Relaxed structures: P3121 Se(10-10) on I4/mmm CaO2(001)

5 cells of Se(10-10) on 10 of CaO2(001), with [1-21-3] along [100]; the film is strained by +1.8% and −3.0% in the plane and +0.4% along its normal. The learned potential PET-MAD placed the film on the substrate, for up to three pairs of terminations. DFT then relaxed up to 6 Å on each side of the interface, with the rest of the substrate held and the rest of the film rigid, and the same atoms of each slab alone.

The interface (Ca60O120Se90), relaxed in r2SCAN+rVV10:
270
Lattice="6.5462 0 0 0 16.3656 0 0 0 56" pbc="T T F"
O 3.271 3.264 7.344
O 6.544 3.264 7.344
O 3.271 6.537 7.344
O 6.544 6.537 7.344
O 3.271 9.81 7.344
O 6.544 9.81 7.344
O 3.271 13.084 7.344
O 6.544 13.084 7.344
O 3.271 16.357 7.344
O 6.544 16.357 7.344
Ca 1.634 1.629 8.167
Ca 4.907 1.629 8.167
Ca 1.634 4.902 8.167
Ca 4.907 4.902 8.167
Ca 1.634 8.175 8.167
Ca 4.907 8.175 8.167
Ca 1.634 11.449 8.167
Ca 4.907 11.449 8.167
Ca 1.634 14.722 8.167
Ca 4.907 14.722 8.167
O 0 3.267 8.853
O 3.273 3.267 8.853
O 0 6.54 8.853
O 3.273 6.54 8.853
O 0 9.813 8.853
O 3.273 9.813 8.853
O 0 13.086 8.853
O 3.273 13.086 8.853
O 0 16.36 8.853
O 3.273 16.36 8.853
O 1.622 1.641 10.706
O 4.895 1.641 10.706
O 1.622 4.914 10.706
O 4.895 4.914 10.706
O 1.622 8.188 10.706
O 4.895 8.188 10.706
O 1.622 11.461 10.706
O 4.895 11.461 10.706
O 1.622 14.734 10.706
O 4.895 14.734 10.706
Ca 3.264 0.001 11.468
Ca 6.537 0.001 11.468
Ca 3.264 3.274 11.468
Ca 6.537 3.274 11.468
Ca 3.264 6.547 11.468
Ca 6.537 6.547 11.468
Ca 3.264 9.82 11.468
Ca 6.537 9.82 11.468
Ca 3.264 13.093 11.468
Ca 6.537 13.093 11.468
O 1.637 1.637 12.204
O 4.91 1.637 12.204
O 1.637 4.91 12.204
O 4.91 4.91 12.204
O 1.637 8.183 12.204
O 4.91 8.183 12.204
O 1.637 11.456 12.204
O 4.91 11.456 12.204
O 1.637 14.729 12.204
O 4.91 14.729 12.204
O 0 0 14.017
O 3.273 0 14.017
O 0 3.273 14.017
O 3.273 3.273 14.017
O 0 6.546 14.017
O 3.273 6.546 14.017
O 0 9.819 14.017
O 3.273 9.819 14.017
O 0 13.092 14.017
O 3.273 13.092 14.017
Ca 1.637 1.637 14.769
Ca 4.91 1.637 14.769
Ca 1.637 4.91 14.769
Ca 4.91 4.91 14.769
Ca 1.637 8.183 14.769
Ca 4.91 8.183 14.769
Ca 1.637 11.456 14.769
Ca 4.91 11.456 14.769
Ca 1.637 14.729 14.769
Ca 4.91 14.729 14.769
O 0 0 15.521
O 3.273 0 15.521
O 0 3.273 15.521
O 3.273 3.273 15.521
O 0 6.546 15.521
O 3.273 6.546 15.521
O 0 9.819 15.521
O 3.273 9.819 15.521
O 0 13.092 15.521
O 3.273 13.092 15.521
O 1.637 1.637 17.334
O 4.91 1.637 17.334
O 1.637 4.91 17.334
O 4.91 4.91 17.334
O 1.637 8.183 17.334
O 4.91 8.183 17.334
O 1.637 11.456 17.334
O 4.91 11.456 17.334
O 1.637 14.729 17.334
O 4.91 14.729 17.334
Ca 0 0 18.086
Ca 3.273 0 18.086
Ca 0 3.273 18.086
Ca 3.273 3.273 18.086
Ca 0 6.546 18.086
Ca 3.273 6.546 18.086
Ca 0 9.819 18.086
Ca 3.273 9.819 18.086
Ca 0 13.092 18.086
Ca 3.273 13.092 18.086
O 1.637 1.637 18.837
O 4.91 1.637 18.837
O 1.637 4.91 18.837
O 4.91 4.91 18.837
O 1.637 8.183 18.837
O 4.91 8.183 18.837
O 1.637 11.456 18.837
O 4.91 11.456 18.837
O 1.637 14.729 18.837
O 4.91 14.729 18.837
O 0 0 20.651
O 3.273 0 20.651
O 0 3.273 20.651
O 3.273 3.273 20.651
O 0 6.546 20.651
O 3.273 6.546 20.651
O 0 9.819 20.651
O 3.273 9.819 20.651
O 0 13.092 20.651
O 3.273 13.092 20.651
Ca 1.645 1.627 21.4
Ca 4.916 1.627 21.398
Ca 1.639 4.899 21.411
Ca 4.915 4.9 21.392
Ca 1.634 8.168 21.388
Ca 4.905 8.168 21.416
Ca 1.632 11.437 21.413
Ca 4.905 11.439 21.386
Ca 1.643 14.716 21.389
Ca 4.918 14.716 21.407
O 0.01 3.25 22.143
O 3.289 3.253 22.143
O 0.002 6.522 22.145
O 3.273 6.519 22.144
O 3.262 9.786 22.144
O 6.535 9.787 22.143
O 0.001 13.058 22.141
O 3.276 13.059 22.141
O 0.021 16.342 22.141
O 3.29 16.339 22.141
O 4.885 14.706 23.948
O 1.663 1.642 23.972
O 4.926 1.638 23.956
O 1.651 4.906 23.971
O 4.937 4.907 24.006
O 1.654 8.171 24.012
O 4.912 8.154 23.981
O 1.647 11.424 23.964
O 4.928 11.42 23.983
O 1.594 14.724 23.95
Ca 0.009 0 24.637
Ca 3.256 13.089 24.628
Ca 3.284 16.358 24.65
Ca 0.02 3.26 24.675
Ca 3.291 3.271 24.67
Ca 0.007 6.542 24.706
Ca 3.282 6.531 24.684
Ca 3.263 9.818 24.705
Ca 6.539 9.805 24.674
Ca 6.531 13.087 24.655
O 1.655 1.611 25.478
O 4.919 1.633 25.461
O 1.645 4.901 25.475
O 4.921 4.894 25.513
O 1.611 8.189 25.518
O 4.896 8.196 25.485
O 1.589 11.47 25.467
O 4.843 11.506 25.482
O 1.673 14.74 25.453
O 4.943 14.739 25.452
Se 3.083 7.018 27.947
Se 4.288 0.423 28.046
Se 0.332 3.695 27.973
Se 5.824 10.337 27.991
Se 1.809 13.573 28.068
Se 0.828 6.984 28.705
Se 3.541 10.273 28.685
Se 2.036 0.409 28.834
Se 4.644 3.685 28.787
Se 6.076 13.524 28.793
Se 4.302 5.893 29.645
Se 1.621 2.621 29.664
Se 0.462 9.15 29.667
Se 3.066 12.407 29.708
Se 5.592 15.698 29.716
Se 5.552 2.069 31.727
Se 1.634 5.349 31.73
Se 4.258 8.618 31.728
Se 0.328 11.882 31.722
Se 2.935 15.15 31.72
Se 3.311 2.033 32.579
Se 5.941 5.307 32.581
Se 2.024 8.578 32.598
Se 4.644 11.849 32.605
Se 0.7 15.122 32.592
Se 0.302 0.974 33.415
Se 2.92 4.247 33.415
Se 5.539 7.52 33.415
Se 1.611 10.793 33.415
Se 4.229 14.066 33.415
Se 4.246 0.432 35.466
Se 0.318 3.705 35.466
Se 2.937 6.979 35.466
Se 5.555 10.252 35.466
Se 1.627 13.525 35.466
Se 2.003 0.413 36.315
Se 4.622 3.686 36.315
Se 0.694 6.959 36.315
Se 3.313 10.232 36.315
Se 5.931 13.505 36.315
Se 1.611 2.61 37.164
Se 4.229 5.883 37.164
Se 0.302 9.156 37.164
Se 2.92 12.429 37.164
Se 5.539 15.703 37.164
Se 5.555 2.069 39.214
Se 1.627 5.342 39.214
Se 4.246 8.615 39.214
Se 0.318 11.888 39.214
Se 2.937 15.161 39.214
Se 3.313 2.049 40.063
Se 5.931 5.322 40.063
Se 2.003 8.596 40.063
Se 4.622 11.869 40.063
Se 0.694 15.142 40.063
Se 0.302 0.974 40.912
Se 2.92 4.247 40.912
Se 5.539 7.52 40.912
Se 1.611 10.793 40.912
Se 4.229 14.066 40.912
Se 4.246 0.432 42.963
Se 0.318 3.705 42.963
Se 2.937 6.979 42.963
Se 5.555 10.252 42.963
Se 1.627 13.525 42.963
Se 2.003 0.413 43.812
Se 4.622 3.686 43.812
Se 0.694 6.959 43.812
Se 3.313 10.232 43.812
Se 5.931 13.505 43.812
Se 1.569 2.589 44.657
Se 4.187 5.862 44.657
Se 0.259 9.135 44.657
Se 2.878 12.408 44.657
Se 5.496 15.681 44.657
Se 5.379 2.07 46.846
Se 1.452 5.343 46.846
Se 4.07 8.616 46.846
Se 0.142 11.889 46.846
Se 2.761 15.162 46.846
Se 3.168 2.042 47.743
Se 5.786 5.315 47.743
Se 1.859 8.588 47.743
Se 4.477 11.861 47.743
Se 0.549 15.134 47.743
Se 0.083 0.937 48.533
Se 2.701 4.21 48.533
Se 5.32 7.484 48.533
Se 1.392 10.757 48.533
Se 4.011 14.03 48.533

The strained slab of P3121 Se(10-10) alone (Se90), relaxed in r2SCAN+rVV10:
90
Lattice="6.5462 0 0 0 16.3656 0 0 0 34.56" pbc="T T F"
Se 4.368 0.419 6.985
Se 0.442 3.692 6.985
Se 3.061 6.964 6.984
Se 5.678 10.238 6.984
Se 1.75 13.511 6.985
Se 2.132 0.417 7.796
Se 4.752 3.69 7.795
Se 0.825 6.963 7.795
Se 3.442 10.236 7.795
Se 6.061 13.51 7.796
Se 1.703 2.611 8.68
Se 4.322 5.884 8.679
Se 0.393 9.157 8.678
Se 3.012 12.43 8.679
Se 5.629 15.704 8.68
Se 5.541 2.073 10.805
Se 1.613 5.346 10.805
Se 4.232 8.619 10.806
Se 0.304 11.892 10.805
Se 2.922 15.165 10.805
Se 3.299 2.042 11.657
Se 5.917 5.315 11.657
Se 1.989 8.588 11.657
Se 4.608 11.861 11.657
Se 0.68 15.134 11.657
Se 0.269 0.978 12.505
Se 2.887 4.251 12.505
Se 5.506 7.524 12.505
Se 1.578 10.797 12.505
Se 4.196 14.07 12.505
Se 4.213 0.437 14.556
Se 0.285 3.71 14.556
Se 2.904 6.983 14.556
Se 5.522 10.256 14.556
Se 1.595 13.529 14.556
Se 1.971 0.417 15.405
Se 4.589 3.69 15.405
Se 0.661 6.963 15.405
Se 3.28 10.236 15.405
Se 5.898 13.51 15.405
Se 1.578 2.614 16.254
Se 4.196 5.888 16.254
Se 0.269 9.161 16.254
Se 2.887 12.434 16.254
Se 5.506 15.707 16.254
Se 5.522 2.073 18.305
Se 1.595 5.346 18.305
Se 4.213 8.62 18.305
Se 0.285 11.893 18.305
Se 2.904 15.166 18.305
Se 3.28 2.054 19.154
Se 5.898 5.327 19.154
Se 1.971 8.6 19.154
Se 4.589 11.873 19.154
Se 0.661 15.146 19.154
Se 0.269 0.978 20.002
Se 2.887 4.251 20.002
Se 5.506 7.524 20.002
Se 1.578 10.797 20.002
Se 4.196 14.07 20.002
Se 4.213 0.437 22.053
Se 0.285 3.71 22.053
Se 2.904 6.983 22.053
Se 5.522 10.256 22.053
Se 1.595 13.529 22.053
Se 1.971 0.417 22.902
Se 4.589 3.69 22.902
Se 0.661 6.963 22.902
Se 3.28 10.236 22.902
Se 5.898 13.51 22.902
Se 1.536 2.593 23.748
Se 4.154 5.866 23.748
Se 0.226 9.139 23.748
Se 2.845 12.412 23.748
Se 5.463 15.686 23.748
Se 5.346 2.074 25.937
Se 1.419 5.347 25.937
Se 4.037 8.62 25.937
Se 0.109 11.893 25.937
Se 2.728 15.166 25.937
Se 3.135 2.046 26.834
Se 5.753 5.319 26.834
Se 1.826 8.592 26.834
Se 4.444 11.866 26.834
Se 0.516 15.139 26.834
Se 0.05 0.942 27.623
Se 2.668 4.215 27.623
Se 5.287 7.488 27.623
Se 1.359 10.761 27.623
Se 3.978 14.034 27.623
